Relaxed structures from a DFT study of Au on Ni's site at the 1/2⟨110⟩ edge dislocation in Ni (Fm-3m)

They can include metastable forms and reference structures, such as a clean host or a free molecule. Learned potentials proposed many of the starting structures, and made any amorphous part.

The defect in the dipole's cell (AuNi743, net moment 477.4 μB), relaxed in RPBE with the first 502 atoms held:
744
Lattice="39.1815 0 0 0.065 24.6281 2.177 0 0 8.7077" pbc="T T T"
Ni 13.014 1.258 0.639
Ni 28.683 6.847 0.636
Ni 23.668 6.92 0.636
Ni 26.174 6.865 0.636
Ni 31.193 6.863 0.636
Ni 33.701 6.915 0.635
Ni 21.172 7.009 0.636
Ni 36.202 7.001 0.634
Ni 18.698 7.128 0.649
Ni 38.684 7.111 0.64
Ni 26.06 0.731 0.725
Ni 28.665 0.705 0.728
Ni 31.269 0.728 0.726
Ni 23.46 0.802 0.715
Ni 33.866 0.796 0.716
Ni 20.858 0.911 0.698
Ni 36.464 0.9 0.699
Ni 18.248 1.038 0.679
Ni 39.068 1.021 0.682
Ni 15.633 1.165 0.658
Ni 1.95 7.242 0.672
Ni 16.267 7.271 0.694
Ni 4.35 7.377 0.751
Ni 13.881 7.39 0.792
Ni 6.726 7.414 0.866
Ni 9.112 7.386 0.933
Ni 11.504 7.396 0.901
Ni 17.029 3.124 1.344
Ni 3.725 3.226 1.322
Ni 14.4 3.247 1.309
Ni 6.372 3.305 1.284
Ni 9.052 3.316 1.261
Ni 11.738 3.307 1.273
Ni 25.069 15.135 1.347
Ni 24.807 2.797 1.403
Ni 27.382 2.752 1.409
Ni 29.956 2.751 1.409
Ni 32.53 2.794 1.404
Ni 22.227 2.881 1.39
Ni 35.106 2.874 1.392
Ni 19.637 2.994 1.37
Ni 37.691 2.981 1.375
Ni 1.107 3.103 1.352
Ni 24.971 8.947 1.364
Ni 27.45 8.913 1.356
Ni 29.931 8.911 1.356
Ni 32.411 8.943 1.363
Ni 22.498 9.021 1.375
Ni 34.887 9.013 1.372
Ni 20.04 9.131 1.393
Ni 37.35 9.117 1.386
Ni 0.614 9.246 1.412
Ni 17.6 9.268 1.424
Ni 32.336 15.127 1.351
Ni 22.64 15.215 1.405
Ni 34.765 15.207 1.408
Ni 20.211 15.354 1.45
Ni 15.171 9.404 1.471
Ni 12.743 9.474 1.529
Ni 17.768 15.489 1.479
Ni 7.706 5.32 1.839
Ni 10.4 5.315 1.826
Ni 4.979 5.29 1.928
Ni 13.115 5.297 1.888
Ni 28.704 17.22 1.934
Ni 18.449 5.08 2.047
Ni 2.304 5.186 2.016
Ni 15.824 5.208 1.991
Ni 26.314 17.205 1.98
Ni 31.092 17.194 1.988
Ni 26.131 4.813 2.101
Ni 28.675 4.793 2.104
Ni 31.219 4.811 2.102
Ni 23.583 4.872 2.093
Ni 33.765 4.868 2.095
Ni 21.026 4.964 2.076
Ni 36.318 4.956 2.081
Ni 38.884 5.065 2.058
Ni 23.775 11.042 2.103
Ni 26.235 10.99 2.083
Ni 28.695 10.974 2.074
Ni 31.156 10.986 2.083
Ni 33.618 11.035 2.101
Ni 21.322 11.14 2.126
Ni 36.073 11.129 2.122
Ni 23.938 17.223 2.092
Ni 33.468 17.216 2.102
Ni 18.88 11.273 2.152
Ni 16.441 11.41 2.183
Ni 21.547 17.353 2.184
Ni 19.109 17.493 2.223
Ni 27.405 23.308 2.239
Ni 30.05 23.306 2.238
Ni 24.772 23.355 2.228
Ni 32.679 23.351 2.227
Ni 35.293 23.446 2.207
Ni 22.154 23.455 2.208
Ni 19.539 23.582 2.188
Ni 16.931 23.709 2.169
Ni 16.941 1.103 2.846
Ni 14.324 1.217 2.825
Ni 29.938 6.85 2.813
Ni 24.92 6.888 2.813
Ni 27.428 6.852 2.813
Ni 32.447 6.885 2.813
Ni 22.418 6.961 2.812
Ni 34.953 6.954 2.812
Ni 19.931 7.065 2.817
Ni 37.446 7.053 2.812
Ni 0.732 7.174 2.829
Ni 17.476 7.196 2.843
Ni 27.479 13.049 2.788
Ni 29.92 13.046 2.789
Ni 25.035 13.074 2.814
Ni 32.365 13.067 2.815
Ni 34.812 13.142 2.85
Ni 22.589 13.151 2.85
Ni 27.362 0.712 2.904
Ni 29.968 0.711 2.905
Ni 24.76 0.761 2.898
Ni 32.568 0.757 2.899
Ni 35.164 0.845 2.885
Ni 22.16 0.853 2.884
Ni 19.554 0.973 2.865
Ni 37.765 0.959 2.868
Ni 3.156 7.313 2.882
Ni 15.07 7.342 2.914
Ni 20.15 13.279 2.883
Ni 17.709 13.417 2.911
Ni 5.539 7.412 2.986
Ni 12.693 7.405 3.028
Ni 20.642 19.477 3.014
Ni 18.051 19.599 2.978
Ni 7.917 7.398 3.088
Ni 10.31 7.385 3.107
Ni 34.149 19.347 3.078
Ni 23.295 19.355 3.089
Ni 26.022 19.294 3.191
Ni 28.723 19.287 3.222
Ni 31.426 19.287 3.182
Ni 7.709 3.316 3.446
Ni 10.396 3.313 3.439
Ni 38.988 3.041 3.541
Ni 18.335 3.058 3.535
Ni 2.413 3.166 3.515
Ni 15.718 3.189 3.505
Ni 5.044 3.275 3.48
Ni 13.074 3.287 3.467
Ni 26.21 8.926 3.536
Ni 28.69 8.908 3.532
Ni 31.171 8.923 3.536
Ni 23.733 8.979 3.546
Ni 33.65 8.973 3.544
Ni 26.282 15.124 3.499
Ni 28.702 15.123 3.478
Ni 31.123 15.117 3.502
Ni 28.669 2.746 3.586
Ni 23.518 2.835 3.574
Ni 26.095 2.769 3.584
Ni 31.243 2.767 3.585
Ni 33.817 2.83 3.576
Ni 20.934 2.935 3.558
Ni 36.397 2.925 3.561
Ni 21.267 9.072 3.56
Ni 36.121 9.061 3.555
Ni 18.818 9.197 3.583
Ni 38.576 9.179 3.574
Ni 16.385 9.34 3.623
Ni 23.854 15.164 3.553
Ni 33.551 15.156 3.557
Ni 21.427 15.282 3.606
Ni 35.98 15.273 3.609
Ni 18.992 15.424 3.644
Ni 13.957 9.45 3.677
Ni 16.54 15.546 3.665
Ni 32.739 21.32 3.747
Ni 22.068 21.431 3.714
Ni 35.373 21.423 3.711
Ni 19.453 21.563 3.685
Ni 16.857 21.684 3.663
Ni 24.708 21.325 3.751
Ni 27.382 21.292 3.781
Ni 30.07 21.288 3.779
Ni 9.055 5.318 4.001
Ni 11.751 5.312 4.023
Ni 6.346 5.315 4.052
Ni 14.48 5.262 4.12
Ni 27.507 17.217 4.121
Ni 29.9 17.211 4.126
Ni 19.742 5.019 4.241
Ni 37.598 5.008 4.248
Ni 0.997 5.125 4.218
Ni 17.145 5.144 4.201
Ni 3.63 5.245 4.156
Ni 25.125 17.199 4.21
Ni 32.28 17.189 4.22
Ni 24.858 4.838 4.275
Ni 27.404 4.798 4.28
Ni 29.947 4.797 4.28
Ni 32.491 4.835 4.277
Ni 22.306 4.915 4.263
Ni 35.04 4.909 4.266
Ni 25.005 11.011 4.269
Ni 27.465 10.979 4.253
Ni 29.926 10.977 4.254
Ni 32.387 11.005 4.269
Ni 22.548 11.086 4.291
Ni 34.847 11.077 4.288
Ni 20.1 11.204 4.315
Ni 37.297 11.19 4.31
Ni 17.661 11.343 4.344
Ni 22.747 17.28 4.322
Ni 34.66 17.274 4.329
Ni 15.63 23.765 4.337
Ni 15.22 11.467 4.377
Ni 20.335 17.426 4.386
Ni 17.874 17.554 4.407
Ni 26.086 23.325 4.412
Ni 28.728 23.302 4.417
Ni 31.367 23.322 4.411
Ni 23.463 23.399 4.395
Ni 33.986 23.393 4.394
Ni 20.846 23.517 4.375
Ni 36.598 23.506 4.375
Ni 18.234 23.647 4.355
Ni 18.248 1.038 5.032
Ni 39.068 1.021 5.036
Ni 15.633 1.165 5.012
Ni 13.014 1.258 4.993
Ni 28.683 6.847 4.99
Ni 23.668 6.92 4.989
Ni 26.174 6.865 4.99
Ni 31.193 6.863 4.99
Ni 33.701 6.915 4.989
Ni 21.172 7.009 4.99
Ni 36.202 7.001 4.988
Ni 18.698 7.128 5.003
Ni 38.684 7.111 4.994
Ni 1.95 7.242 5.026
Ni 16.267 7.271 5.048
Ni 28.699 13.046 4.962
Ni 23.811 13.104 5.009
Ni 26.257 13.056 4.975
Ni 31.142 13.051 4.976
Ni 33.589 13.097 5.01
Ni 21.369 13.211 5.044
Ni 36.033 13.2 5.043
Ni 26.06 0.731 5.079
Ni 28.665 0.706 5.082
Ni 31.269 0.728 5.08
Ni 23.46 0.802 5.069
Ni 33.866 0.796 5.069
Ni 20.858 0.911 5.052
Ni 36.464 0.9 5.053
Ni 4.35 7.376 5.105
Ni 13.881 7.39 5.146
Ni 18.93 13.349 5.075
Ni 16.486 13.479 5.1
Ni 16.768 19.653 5.144
Ni 6.726 7.414 5.22
Ni 21.957 19.413 5.221
Ni 35.48 19.403 5.214
Ni 19.341 19.54 5.171
Ni 9.112 7.386 5.287
Ni 11.504 7.395 5.255
Ni 24.656 19.314 5.321
Ni 32.793 19.306 5.309
Ni 27.377 19.29 5.393
Ni 30.069 19.285 5.389
Ni 6.372 3.305 5.638
Ni 9.051 3.316 5.615
Ni 11.738 3.307 5.626
Ni 22.227 2.881 5.744
Ni 35.106 2.874 5.746
Ni 19.637 2.994 5.724
Ni 37.691 2.981 5.728
Ni 1.107 3.103 5.706
Ni 17.029 3.124 5.698
Ni 3.725 3.226 5.675
Ni 14.4 3.247 5.663
Ni 24.971 8.947 5.717
Ni 27.45 8.913 5.71
Ni 29.931 8.911 5.71
Ni 32.411 8.943 5.716
Ni 22.498 9.021 5.729
Ni 34.887 9.013 5.726
Ni 20.04 9.131 5.746
Ni 37.35 9.117 5.739
Ni 25.069 15.135 5.701
Ni 27.492 15.124 5.66
Ni 29.911 15.119 5.662
Ni 32.336 15.127 5.705
Ni 24.807 2.797 5.757
Ni 27.382 2.752 5.762
Ni 29.956 2.751 5.763
Ni 32.53 2.794 5.758
Ni 0.614 9.246 5.765
Ni 17.6 9.268 5.778
Ni 15.171 9.404 5.825
Ni 22.64 15.215 5.758
Ni 34.765 15.207 5.761
Ni 20.211 15.354 5.804
Ni 17.768 15.489 5.833
Ni 18.153 21.625 5.85
Ni 12.743 9.474 5.883
Ni 26.041 21.301 5.946
Ni 31.409 21.295 5.943
Ni 23.384 21.371 5.908
Ni 34.06 21.365 5.905
Ni 20.758 21.497 5.875
Ni 28.726 21.289 5.962
Ni 7.706 5.32 6.193
Ni 10.4 5.315 6.18
Ni 13.115 5.297 6.241
Ni 15.824 5.208 6.345
Ni 4.98 5.29 6.282
Ni 26.314 17.205 6.333
Ni 28.704 17.22 6.288
Ni 31.092 17.194 6.342
Ni 23.583 4.872 6.447
Ni 33.765 4.868 6.449
Ni 21.026 4.964 6.43
Ni 36.318 4.956 6.435
Ni 18.449 5.08 6.401
Ni 38.884 5.065 6.412
Ni 2.304 5.186 6.37
Ni 26.235 10.99 6.437
Ni 28.695 10.974 6.428
Ni 31.156 10.986 6.437
Ni 23.938 17.223 6.446
Ni 26.131 4.813 6.455
Ni 28.675 4.793 6.458
Ni 31.219 4.811 6.456
Ni 23.775 11.042 6.457
Ni 33.618 11.035 6.455
Ni 21.322 11.14 6.479
Ni 36.073 11.129 6.476
Ni 18.88 11.273 6.506
Ni 16.441 11.41 6.537
Ni 33.468 17.216 6.456
Ni 21.547 17.353 6.537
Ni 19.539 23.582 6.542
Ni 16.931 23.709 6.523
Ni 19.109 17.493 6.577
Ni 27.405 23.308 6.593
Ni 30.05 23.306 6.592
Ni 24.772 23.355 6.582
Ni 32.679 23.351 6.581
Ni 35.293 23.446 6.561
Ni 22.154 23.455 6.562
Ni 27.479 13.049 7.142
Ni 29.92 13.046 7.142
Ni 35.164 0.845 7.239
Ni 22.16 0.853 7.238
Ni 19.554 0.973 7.219
Ni 37.765 0.959 7.222
Ni 16.941 1.103 7.2
Ni 14.324 1.217 7.179
Ni 29.938 6.85 7.167
Ni 24.92 6.888 7.167
Ni 27.428 6.852 7.167
Ni 32.447 6.885 7.167
Ni 22.418 6.961 7.166
Ni 34.953 6.954 7.166
Ni 19.931 7.065 7.171
Ni 37.446 7.053 7.167
Ni 0.732 7.174 7.183
Ni 17.476 7.196 7.197
Ni 3.156 7.313 7.236
Ni 25.035 13.074 7.168
Ni 32.365 13.067 7.169
Ni 34.812 13.142 7.204
Ni 22.589 13.151 7.204
Ni 20.15 13.279 7.237
Ni 27.362 0.712 7.258
Ni 29.968 0.711 7.259
Ni 24.76 0.761 7.252
Ni 32.568 0.757 7.253
Ni 15.07 7.342 7.268
Ni 5.539 7.412 7.34
Ni 17.709 13.417 7.265
Ni 18.051 19.599 7.332
Ni 7.917 7.398 7.442
Ni 12.694 7.405 7.382
Ni 34.149 19.347 7.432
Ni 23.294 19.354 7.442
Ni 20.642 19.477 7.368
Ni 10.31 7.385 7.461
Ni 26.022 19.294 7.545
Ni 31.426 19.287 7.536
Ni 28.723 19.288 7.576
Ni 5.044 3.275 7.834
Ni 7.709 3.316 7.8
Ni 10.396 3.314 7.793
Ni 13.074 3.287 7.821
Ni 28.702 15.123 7.833
Ni 28.669 2.746 7.94
Ni 23.518 2.835 7.928
Ni 26.095 2.769 7.938
Ni 31.243 2.767 7.939
Ni 33.817 2.83 7.93
Ni 20.934 2.935 7.912
Ni 36.397 2.925 7.915
Ni 38.988 3.041 7.895
Ni 18.335 3.058 7.889
Ni 2.413 3.167 7.869
Ni 15.718 3.19 7.859
Ni 26.21 8.926 7.89
Ni 28.69 8.908 7.886
Ni 31.171 8.923 7.89
Ni 23.733 8.979 7.9
Ni 33.65 8.973 7.898
Ni 21.267 9.072 7.914
Ni 36.121 9.061 7.909
Ni 18.818 9.197 7.937
Ni 38.576 9.179 7.928
Ni 26.282 15.124 7.853
Ni 31.123 15.117 7.856
Ni 23.854 15.164 7.907
Ni 33.551 15.156 7.911
Ni 16.385 9.34 7.977
Ni 13.957 9.45 8.031
Ni 21.427 15.282 7.961
Ni 35.98 15.273 7.963
Ni 18.992 15.424 7.998
Ni 16.54 15.546 8.019
Ni 19.453 21.563 8.038
Ni 16.857 21.684 8.016
Ni 24.707 21.325 8.105
Ni 27.382 21.292 8.135
Ni 30.069 21.288 8.133
Ni 32.739 21.32 8.101
Ni 22.068 21.431 8.067
Ni 35.373 21.423 8.065
Ni 6.346 5.315 8.406
Ni 9.054 5.318 8.355
Ni 11.751 5.312 8.377
Ni 3.63 5.245 8.51
Ni 14.48 5.262 8.474
Ni 27.507 17.217 8.475
Ni 29.901 17.211 8.48
Ni 24.858 4.838 8.629
Ni 27.404 4.798 8.634
Ni 29.947 4.797 8.635
Ni 32.491 4.835 8.631
Ni 22.306 4.915 8.617
Ni 35.04 4.909 8.62
Ni 19.742 5.019 8.595
Ni 37.598 5.008 8.602
Ni 0.997 5.125 8.572
Ni 17.145 5.144 8.556
Ni 25.005 11.011 8.623
Ni 27.465 10.979 8.608
Ni 29.926 10.976 8.608
Ni 32.387 11.005 8.623
Ni 22.548 11.086 8.645
Ni 34.847 11.077 8.642
Ni 25.125 17.2 8.564
Ni 32.28 17.189 8.575
Ni 20.1 11.204 8.669
Ni 37.297 11.19 8.664
Ni 17.661 11.343 8.698
Ni 15.22 11.467 8.731
Ni 22.747 17.28 8.676
Ni 34.66 17.274 8.683
Ni 20.335 17.426 8.74
Ni 23.463 23.399 8.749
Ni 33.986 23.393 8.749
Ni 20.846 23.517 8.729
Ni 36.598 23.506 8.729
Ni 18.234 23.647 8.709
Ni 15.63 23.765 8.691
Ni 17.874 17.554 8.761
Ni 26.086 23.325 8.766
Ni 28.728 23.303 8.771
Ni 31.367 23.322 8.765
Ni 28.699 13.046 9.315
Ni 26.258 13.056 9.329
Ni 31.142 13.051 9.331
Ni 23.811 13.104 9.363
Ni 33.589 13.097 9.364
Ni 21.369 13.211 9.398
Ni 36.033 13.2 9.397
Ni 18.93 13.349 9.429
Ni 16.486 13.479 9.454
Ni 19.341 19.54 9.525
Ni 16.768 19.653 9.498
Ni 21.957 19.413 9.576
Ni 35.48 19.403 9.569
Ni 24.656 19.314 9.675
Ni 27.377 19.289 9.747
Ni 30.069 19.285 9.744
Ni 32.793 19.306 9.663
Ni 27.492 15.124 10.014
Ni 29.911 15.119 10.016
Ni 20.758 21.497 10.229
Ni 18.153 21.625 10.204
Ni 26.041 21.301 10.3
Ni 28.726 21.289 10.316
Ni 31.409 21.295 10.297
Ni 23.384 21.371 10.262
Ni 34.06 21.365 10.259
Ni 5.107 1.249 0.641
Ni 7.735 1.3 0.628
Ni 10.381 1.302 0.629
Ni 2.492 1.147 0.663
Ni 3.045 9.379 1.455
Ni 5.475 9.467 1.512
Ni 37.191 15.341 1.451
Ni 0.448 15.469 1.478
Ni 2.901 15.572 1.492
Ni 5.359 15.59 1.49
Ni 7.908 15.625 1.498
Ni 15.312 15.594 1.495
Ni 10.373 15.685 1.511
Ni 12.844 15.661 1.505
Ni 7.902 9.481 1.56
Ni 10.322 9.477 1.566
Ni 38.517 11.254 2.146
Ni 6.52 23.881 2.139
Ni 9.128 23.908 2.138
Ni 11.731 23.882 2.142
Ni 1.775 11.387 2.176
Ni 4.218 11.489 2.211
Ni 6.668 11.538 2.246
Ni 13.998 11.509 2.218
Ni 35.857 17.345 2.189
Ni 38.293 17.478 2.225
Ni 1.574 17.591 2.234
Ni 16.636 17.608 2.233
Ni 4.021 17.679 2.233
Au 6.609 17.744 2.234
Ni 11.655 17.744 2.233
Ni 14.145 17.693 2.233
Ni 9.199 17.76 2.233
Ni 37.901 23.569 2.189
Ni 1.323 23.692 2.17
Ni 3.919 23.806 2.152
Ni 14.331 23.815 2.152
Ni 9.113 11.55 2.264
Ni 11.553 11.549 2.251
Ni 3.799 1.202 2.829
Ni 6.418 1.281 2.81
Ni 9.057 1.306 2.804
Ni 11.702 1.288 2.81
Ni 1.187 1.086 2.851
Ni 37.251 13.265 2.881
Ni 0.51 13.397 2.908
Ni 2.958 13.512 2.932
Ni 15.261 13.53 2.934
Ni 10.415 19.819 2.944
Ni 12.949 19.776 2.948
Ni 5.417 13.573 2.958
Ni 7.885 13.605 2.974
Ni 10.345 13.624 2.971
Ni 12.804 13.598 2.956
Ni 36.787 19.465 3.01
Ni 0.183 19.585 2.978
Ni 2.733 19.694 2.96
Ni 15.493 19.702 2.958
Ni 5.255 19.828 2.964
Ni 7.896 19.874 2.959
Ni 1.831 9.314 3.608
Ni 38.412 15.408 3.644
Ni 3.957 21.785 3.65
Ni 11.707 21.847 3.64
Ni 14.278 21.782 3.647
Ni 6.549 21.853 3.634
Ni 9.14 21.88 3.638
Ni 4.26 9.434 3.66
Ni 6.689 9.482 3.717
Ni 9.112 9.479 3.746
Ni 11.531 9.48 3.73
Ni 1.68 15.528 3.664
Ni 4.149 15.619 3.68
Ni 6.634 15.616 3.731
Ni 14.076 15.633 3.677
Ni 9.121 15.693 3.694
Ni 11.602 15.682 3.686
Ni 37.979 21.55 3.685
Ni 1.384 21.672 3.665
Ni 0.556 11.322 4.337
Ni 2.618 23.755 4.34
Ni 5.219 23.849 4.321
Ni 7.823 23.901 4.314
Ni 10.433 23.904 4.318
Ni 13.033 23.855 4.324
Ni 2.997 11.447 4.37
Ni 5.443 11.523 4.408
Ni 7.891 11.55 4.437
Ni 12.775 11.535 4.413
Ni 10.332 11.555 4.438
Ni 37.072 17.414 4.389
Ni 0.346 17.538 4.41
Ni 2.827 17.642 4.414
Ni 12.894 17.723 4.411
Ni 15.39 17.654 4.41
Ni 10.396 17.758 4.414
Ni 39.202 23.633 4.357
Ni 5.312 17.713 4.469
Ni 7.907 17.754 4.47
Ni 2.494 1.145 5.016
Ni 5.108 1.247 4.995
Ni 7.734 1.298 4.982
Ni 10.38 1.3 4.982
Ni 38.471 13.332 5.072
Ni 1.733 13.459 5.097
Ni 4.188 13.557 5.122
Ni 11.575 13.616 5.141
Ni 14.034 13.57 5.122
Ni 1.464 19.64 5.146
Ni 4.011 19.738 5.131
Ni 14.219 19.743 5.13
Ni 6.578 19.795 5.112
Ni 9.141 19.823 5.121
Ni 11.678 19.8 5.123
Ni 6.651 13.597 5.153
Ni 9.113 13.627 5.152
Ni 38.082 19.526 5.169
Ni 3.046 9.38 5.809
Ni 37.193 15.341 5.805
Ni 0.452 15.47 5.832
Ni 2.911 15.578 5.847
Ni 15.31 15.594 5.848
Ni 2.676 21.725 5.834
Ni 15.567 21.737 5.832
Ni 5.26 21.81 5.809
Ni 12.991 21.818 5.82
Ni 7.84 21.858 5.804
Ni 10.419 21.862 5.815
Ni 5.475 9.469 5.866
Ni 7.902 9.483 5.914
Ni 10.321 9.479 5.92
Ni 5.389 15.647 5.874
Ni 7.879 15.684 5.882
Ni 10.363 15.691 5.865
Ni 12.84 15.662 5.858
Ni 36.678 21.486 5.874
Ni 0.093 21.611 5.852
Ni 38.517 11.254 6.499
Ni 1.775 11.386 6.529
Ni 35.859 17.345 6.543
Ni 37.9 23.569 6.543
Ni 1.321 23.693 6.525
Ni 3.921 23.8 6.505
Ni 14.332 23.815 6.507
Ni 6.52 23.877 6.49
Ni 9.125 23.903 6.491
Ni 11.732 23.883 6.497
Ni 4.219 11.494 6.564
Ni 6.668 11.543 6.602
Ni 11.554 11.548 6.604
Ni 13.999 11.508 6.572
Ni 9.112 11.556 6.617
Ni 38.297 17.478 6.579
Ni 1.587 17.591 6.588
Ni 16.635 17.608 6.587
Ni 4.076 17.68 6.587
Ni 6.609 17.737 6.586
Ni 11.643 17.744 6.587
Ni 14.141 17.693 6.587
Ni 9.143 17.759 6.587
Ni 1.189 1.084 7.203
Ni 3.8 1.202 7.182
Ni 6.418 1.281 7.164
Ni 9.057 1.305 7.158
Ni 11.7 1.286 7.163
Ni 37.251 13.265 7.234
Ni 0.508 13.396 7.261
Ni 2.956 13.51 7.284
Ni 15.262 13.53 7.287
Ni 5.417 13.585 7.313
Ni 7.884 13.619 7.329
Ni 10.347 13.622 7.323
Ni 12.806 13.597 7.308
Ni 0.188 19.584 7.332
Ni 2.745 19.688 7.313
Ni 15.492 19.702 7.313
Ni 5.299 19.771 7.282
Ni 7.856 19.814 7.278
Ni 10.404 19.813 7.297
Ni 12.945 19.775 7.302
Ni 36.788 19.465 7.364
Ni 1.831 9.312 7.961
Ni 4.259 9.434 8.012
Ni 38.41 15.407 7.997
Ni 1.676 15.526 8.017
Ni 4.14 15.612 8.029
Ni 14.077 15.633 8.03
Ni 6.634 15.671 8.046
Ni 9.129 15.687 8.043
Ni 11.605 15.679 8.039
Ni 37.98 21.549 8.039
Ni 1.389 21.668 8.018
Ni 3.973 21.768 7.996
Ni 6.55 21.849 7.976
Ni 11.702 21.843 7.993
Ni 14.277 21.781 8.001
Ni 9.126 21.863 7.985
Ni 6.689 9.482 8.071
Ni 9.112 9.478 8.099
Ni 11.532 9.478 8.083
Ni 0.555 11.32 8.69
Ni 2.994 11.443 8.722
Ni 37.072 17.414 8.743
Ni 5.314 17.713 8.703
Ni 7.905 17.753 8.703
Ni 39.203 23.631 8.711
Ni 2.623 23.748 8.691
Ni 5.22 23.847 8.673
Ni 7.823 23.899 8.666
Ni 10.428 23.897 8.669
Ni 13.031 23.853 8.677
Ni 5.442 11.521 8.759
Ni 7.892 11.547 8.788
Ni 10.334 11.55 8.79
Ni 12.776 11.534 8.766
Ni 0.346 17.537 8.762
Ni 2.827 17.637 8.76
Ni 12.894 17.722 8.763
Ni 15.39 17.654 8.764
Ni 10.396 17.753 8.76
Ni 38.47 13.331 9.426
Ni 1.729 13.456 9.45
Ni 6.577 19.852 9.425
Ni 4.18 13.542 9.471
Ni 6.651 13.591 9.494
Ni 9.122 13.61 9.501
Ni 11.578 13.613 9.494
Ni 14.035 13.57 9.475
Ni 38.083 19.526 9.522
Ni 1.468 19.637 9.497
Ni 4.023 19.732 9.477
Ni 14.218 19.742 9.483
Ni 9.129 19.817 9.467
Ni 11.674 19.798 9.475
Ni 36.679 21.486 10.228
Ni 0.096 21.61 10.204
Ni 2.681 21.722 10.183
Ni 15.566 21.736 10.185
Ni 5.257 21.822 10.167
Ni 12.989 21.817 10.172
Ni 7.842 21.871 10.161
Ni 10.415 21.86 10.165
